Relaxed structures: Fm-3m Cu(100) on C2/m Al2O3(100)

5 cells of Cu(100) on 2 of Al2O3(100), with [031] along [001]; the film is strained by +2.9% and −0.6% in the plane and −1.5% along its normal. The learned potential PET-MAD placed the film on the substrate, for up to three pairs of terminations. DFT then relaxed up to 6 Å on each side of the interface, with the rest of the substrate held and the rest of the film rigid, and the same atoms of each slab alone.

The strained slab of Fm-3m Cu(100) alone (Cu35), relaxed in r2SCAN+rVV10:
35
Lattice="0 5.6097 0 -5.8057 0 0 0 0 24" pbc="T T F"
Cu -5.605 0.746 6.799
Cu -3.282 1.869 6.799
Cu -0.96 2.99 6.799
Cu -4.444 4.112 6.799
Cu -2.122 5.234 6.799
Cu -3.863 0.185 8.497
Cu -1.54 1.307 8.497
Cu -5.024 2.429 8.497
Cu -2.702 3.551 8.497
Cu -0.379 4.673 8.497
Cu -5.604 0.746 10.252
Cu -3.282 1.868 10.251
Cu -0.96 2.99 10.251
Cu -4.443 4.112 10.251
Cu -2.121 5.234 10.251
Cu -3.862 0.185 12.001
Cu -1.54 1.307 12.001
Cu -5.023 2.429 12.001
Cu -2.701 3.551 12.001
Cu -0.379 4.673 12.001
Cu -5.604 0.747 13.727
Cu -3.282 1.869 13.727
Cu -0.959 2.99 13.727
Cu -4.443 4.112 13.727
Cu -2.12 5.234 13.727
Cu -3.864 0.185 15.481
Cu -1.542 1.307 15.481
Cu -5.025 2.429 15.481
Cu -2.703 3.551 15.481
Cu -0.38 4.673 15.481
Cu -5.607 0.746 17.172
Cu -3.284 1.868 17.172
Cu -0.962 2.99 17.172
Cu -4.445 4.112 17.172
Cu -2.123 5.234 17.172
